Relaxed structures: R-3m RbTbSe2(10-14) on Pnma LaScO3(111)

2 cells of RbTbSe2(10-14) on 1 of LaScO3(111), with [1-210] along [10-1]; the film is strained by −2.4% and −4.0% in the plane and +1.1% along its normal. The learned potential PET-MAD placed the film on the substrate, for up to three pairs of terminations. DFT then relaxed up to 6 Å on each side of the interface, with the rest of the substrate held and the rest of the film rigid, and the same atoms of each slab alone.

The interface (20 La, 60 O, 12 Rb, 20 Sc, 24 Se and 12 Tb atoms), relaxed in r2SCAN+rVV10:
148
Lattice="8.1028 0 0 3.971 9.041 0 0 0 50.4" pbc="T T F"
La 10.131 6.595 7.293
O 9.725 4.207 7.516
O 3.479 1.61 7.619
O 8.352 7.85 7.771
Sc 3.683 3.563 7.938
O 5.817 3.214 8.006
O 11.465 8.451 8.003
Sc 7.79 3.704 8.105
O 3.959 5.556 8.495
La 5.648 0.859 8.638
La 1.924 0.751 8.932
O 8.274 2.324 9.398
O 7.576 5.155 9.372
O 9.843 6.764 9.595
Sc 7.846 7.221 9.679
Sc 3.752 7.309 9.725
O 3.438 3.139 9.895
O 5.787 7.516 10.058
O 4.022 0.233 10.178
La 5.507 4.634 10.464
La 9.816 4.629 10.568
O 11.327 8.936 10.881
O 3.555 5.952 11.346
O 5.825 2.41 11.364
Sc 3.818 1.805 11.516
Sc 7.827 1.8 11.461
O 1.785 1.29 11.608
O 8.105 6.78 11.748
O 8.394 3.731 12.199
La 6.021 8.099 12.515
La 9.985 8.059 12.595
O 5.829 5.229 12.777
O 3.549 3.398 12.874
O 4.223 0.542 13.11
Sc 3.81 5.444 13.302
Sc 7.862 5.444 13.302
O 7.529 1.306 13.493
O 4.071 7.49 13.729
O 9.894 5.659 13.827
La 5.739 2.83 14.008
La 1.6 2.79 14.088
O 7.333 7.129 14.45
O 7.529 4.155 14.921
O 1.858 0.566 14.97
Sc 3.891 0.016 15.112
Sc 7.942 0.016 15.112
O 4.223 4.919 15.303
O 9.894 8.508 15.254
O 4.42 1.945 15.775
La 10.152 6.284 16.137
La 6.014 6.244 16.216
O 1.858 3.415 16.398
O 7.681 1.584 16.495
O 4.223 7.768 16.731
Sc 3.891 3.63 16.923
Sc 7.942 3.63 16.923
O 7.529 8.532 17.115
O 5.923 3.845 17.448
O 8.203 5.676 17.351
La 1.768 1.015 17.63
La 5.732 0.975 17.709
O 3.362 5.315 18.071
O 3.558 2.34 18.542
O 9.961 7.792 18.592
Sc 3.891 7.243 18.734
Sc 7.942 7.243 18.734
O 8.355 3.104 18.925
O 5.923 6.693 18.876
O 0.408 0.124 19.441
La 2.037 4.428 19.811
La 6.182 4.499 19.792
O 5.985 1.572 20.044
O 7.698 8.817 20.13
O 8.383 5.976 20.342
Sc 3.984 1.82 20.546
Sc 8.015 1.85 20.572
O 3.503 6.664 20.659
O 4.222 3.837 20.964
O 1.958 1.979 21.097
La 9.936 8.241 21.171
La 5.73 8.201 21.337
O 7.494 3.525 21.668
O 5.999 5.975 22.077
O 7.665 0.666 22.266
Sc 3.88 5.438 22.317
O 10.04 4.748 22.396
Sc 8.102 5.433 22.376
O 4.317 1.377 22.678
O 8.6 7.391 22.936
La 2.321 2.632 23.345
O 3.831 7.159 23.439
La 6.22 2.849 23.572
O 6.133 8.69 23.693
O 4.411 4.279 23.94
Sc 8.18 8.901 24.039
Sc 7.974 0.015 24.15
O 7.412 4.816 24.214
La 5.792 6.406 24.536
O 6.027 0.685 24.807
O 0.879 1.658 24.9
Rb 9.769 5.332 25.782
Se 7.666 7.922 26.605
Se 3.804 7.841 26.752
Tb 1.585 1.039 26.927
Tb 5.809 0.767 27.044
Se 3.754 2.762 27.097
Se 7.661 2.869 27.473
Rb 5.689 5.272 27.61
Se 1.676 0.624 29.904
Se 5.702 0.611 29.974
Rb 7.728 7.078 30.129
Tb 3.661 2.569 30.25
Rb 3.614 7.11 30.208
Tb 7.752 2.563 30.284
Se 9.767 4.534 30.484
Se 5.683 4.529 30.59
Se 3.678 2.473 33.164
Se 7.73 2.473 33.164
Tb 5.693 4.424 33.393
Tb 9.744 4.424 33.393
Rb 5.653 8.946 33.396
Rb 9.705 8.946 33.396
Se 3.656 6.377 33.628
Se 7.708 6.377 33.628
Se 5.688 4.339 36.305
Se 9.739 4.339 36.305
Rb 3.691 1.771 36.537
Rb 7.743 1.771 36.537
Tb 3.651 6.289 36.535
Tb 7.702 6.289 36.535
Se 5.666 8.242 36.769
Se 9.717 8.242 36.769
Se 3.651 6.2 39.456
Se 7.702 6.2 39.456
Rb 1.656 3.678 39.732
Rb 5.707 3.678 39.732
Tb 5.667 8.122 39.678
Tb 9.718 8.122 39.678
Se 3.711 1.085 39.79
Se 7.762 1.085 39.79
Tb 3.707 1.105 42.556
Tb 7.759 1.105 42.556
Se 5.664 8.147 42.575
Se 9.716 8.147 42.575
Se 1.676 2.919 43.102
Se 5.727 2.919 43.102
Rb 3.674 5.564 43.164
Rb 7.725 5.564 43.164

The strained slab of R-3m RbTbSe2(10-14) alone (12 Rb, 24 Se and 12 Tb atoms), relaxed in r2SCAN+rVV10:
48
Lattice="8.1028 0 0 3.971 9.041 0 0 0 30.24" pbc="T T F"
Rb 9.714 5.154 6.914
Rb 5.66 5.154 6.951
Se 3.601 7.793 6.988
Se 7.654 7.79 7
Tb 1.651 0.575 7.539
Tb 5.702 0.577 7.538
Se 3.666 2.579 7.513
Se 7.72 2.581 7.514
Se 1.647 0.591 10.3
Se 5.7 0.593 10.299
Tb 3.664 2.603 10.417
Tb 7.716 2.604 10.417
Rb 3.624 7.047 10.37
Rb 7.682 7.049 10.379
Se 5.682 4.535 10.631
Se 9.734 4.533 10.632
Se 3.665 2.475 13.325
Se 7.717 2.475 13.325
Tb 5.68 4.426 13.554
Tb 9.731 4.426 13.554
Rb 5.64 8.948 13.557
Rb 9.691 8.948 13.557
Se 3.643 6.379 13.789
Se 7.695 6.379 13.789
Se 5.674 4.341 16.466
Se 9.726 4.341 16.466
Rb 3.678 1.773 16.698
Rb 7.73 1.773 16.698
Tb 3.637 6.291 16.695
Tb 7.689 6.291 16.695
Se 5.652 8.244 16.93
Se 9.704 8.244 16.93
Se 3.638 6.202 19.617
Se 7.689 6.202 19.617
Tb 5.654 8.123 19.839
Tb 9.705 8.123 19.839
Rb 1.643 3.679 19.893
Rb 5.694 3.679 19.893
Se 3.697 1.087 19.951
Se 7.749 1.087 19.951
Tb 3.694 1.107 22.717
Tb 7.746 1.107 22.717
Se 5.651 8.149 22.736
Se 9.703 8.149 22.736
Se 1.663 2.921 23.263
Se 5.714 2.921 23.263
Rb 3.661 5.566 23.325
Rb 7.712 5.566 23.325

The interface (20 La, 60 O, 12 Rb, 20 Sc, 24 Se and 12 Tb atoms), relaxed in r2SCAN+rVV10:
148
Lattice="8.1028 0 0 3.971 9.041 0 0 0 50.4" pbc="T T F"
La 6.015 2.847 7.283
O 5.693 8.608 7.425
O 5.615 0.423 7.645
O 3.308 7.054 7.607
O 4.351 4.226 7.72
O 7.335 4.806 7.922
Sc 11.842 9.008 7.871
Sc 3.575 0.117 7.973
O 7.893 1.996 8.264
La 5.473 6.299 8.377
La 9.574 6.283 8.573
O 3.363 1.611 9.166
O 7.588 7.659 9.254
Sc 3.696 3.618 9.555
Sc 7.873 3.615 9.581
O 9.835 4.222 9.619
O 5.794 3.089 9.788
O 3.891 8.666 9.841
O 4.274 5.564 10.283
La 5.989 0.916 10.618
La 1.823 0.837 10.777
O 9.813 6.988 10.857
O 7.541 5.201 10.974
O 8.19 2.352 11.229
Sc 3.714 7.244 11.387
Sc 7.802 7.232 11.373
O 3.428 3.12 11.618
O 4.079 0.238 11.83
O 5.771 7.535 11.854
La 5.578 4.583 12.147
La 9.736 4.64 12.121
O 11.304 8.944 12.535
O 3.397 5.969 13.007
O 5.829 2.38 13.056
Sc 3.81 1.831 13.198
Sc 7.862 1.831 13.198
O 1.792 1.282 13.34
O 8.194 6.734 13.389
O 8.391 3.759 13.861
La 6.021 8.099 14.223
La 9.985 8.059 14.302
O 5.829 5.229 14.484
O 3.549 3.398 14.581
O 4.223 0.542 14.817
Sc 3.81 5.444 15.009
Sc 7.862 5.444 15.009
O 7.529 1.306 15.201
O 4.071 7.49 15.437
O 9.894 5.659 15.534
La 5.739 2.83 15.716
La 1.6 2.79 15.795
O 7.333 7.129 16.157
O 7.529 4.155 16.628
O 1.858 0.566 16.677
Sc 3.891 0.016 16.819
Sc 7.942 0.016 16.819
O 4.223 4.919 17.011
O 9.894 8.508 16.962
O 4.42 1.945 17.482
La 10.152 6.284 17.844
La 6.014 6.244 17.923
O 1.858 3.415 18.105
O 7.681 1.584 18.203
O 4.223 7.768 18.438
Sc 3.891 3.63 18.63
Sc 7.942 3.63 18.63
O 7.529 8.532 18.822
O 8.203 5.676 19.058
O 5.923 3.845 19.155
La 1.79 1.027 19.383
La 5.723 0.974 19.436
O 3.387 5.326 19.779
O 3.69 2.303 20.198
Sc 7.904 7.281 20.441
O 9.966 7.73 20.395
O 5.92 6.673 20.534
Sc 3.933 7.249 20.455
O 8.178 3.131 20.571
O 0.427 0.12 21.087
La 6.205 4.457 21.406
La 9.998 4.475 21.445
O 7.647 8.843 21.745
O 5.941 1.471 21.879
Sc 7.937 1.814 22.188
O 8.215 6.112 22.174
Sc 3.907 1.814 22.278
O 1.897 2.27 22.289
O 3.695 6.782 22.595
O 4.33 3.872 22.698
La 9.89 8.181 22.953
La 5.818 8.318 23.187
O 7.666 3.593 23.288
O 10.097 4.745 23.832
O 8.24 0.697 23.875
Sc 3.979 5.303 23.978
O 3.367 1.107 24.149
Sc 8.042 5.443 24.102
O 5.94 6.181 24.499
La 1.644 2.589 24.609
O 9.172 7.048 24.815
Rb 5.776 1.648 25.812
Se 3.74 4.341 26.542
Se 7.917 4.288 26.676
Tb 5.831 6.282 26.873
Tb 9.777 6.503 26.873
Se 3.821 8.277 27.176
Se 7.726 8.313 27.419
Rb 1.836 1.756 27.717
Se 5.772 6.025 29.834
Se 9.846 6.014 29.848
Rb 3.851 3.458 30.165
Rb 7.789 3.474 30.178
Tb 3.734 7.966 30.207
Tb 7.818 7.95 30.244
Se 5.856 0.884 30.463
Se 1.788 0.879 30.597
Se 3.749 7.848 33.142
Se 7.801 7.848 33.142
Tb 1.793 0.757 33.371
Tb 5.844 0.757 33.371
Rb 5.805 5.28 33.374
Rb 9.856 5.28 33.374
Se 3.808 2.71 33.606
Se 7.859 2.71 33.606
Se 1.788 0.672 36.283
Se 5.839 0.672 36.283
Tb 3.802 2.623 36.513
Tb 7.853 2.623 36.513
Rb 3.762 7.145 36.515
Rb 7.814 7.145 36.515
Se 5.817 4.576 36.747
Se 9.868 4.576 36.747
Se 3.802 2.534 39.434
Se 7.854 2.534 39.434
Rb 1.807 0.011 39.71
Rb 5.859 0.011 39.71
Tb 5.818 4.455 39.656
Tb 9.87 4.455 39.656
Se 3.782 6.459 39.768
Se 7.833 6.459 39.768
Tb 3.778 6.479 42.534
Tb 7.83 6.479 42.534
Se 5.816 4.481 42.553
Se 9.867 4.481 42.553
Rb 3.825 1.897 43.142
Rb 7.877 1.897 43.142
Se 5.798 8.294 43.08
Se 9.85 8.294 43.08
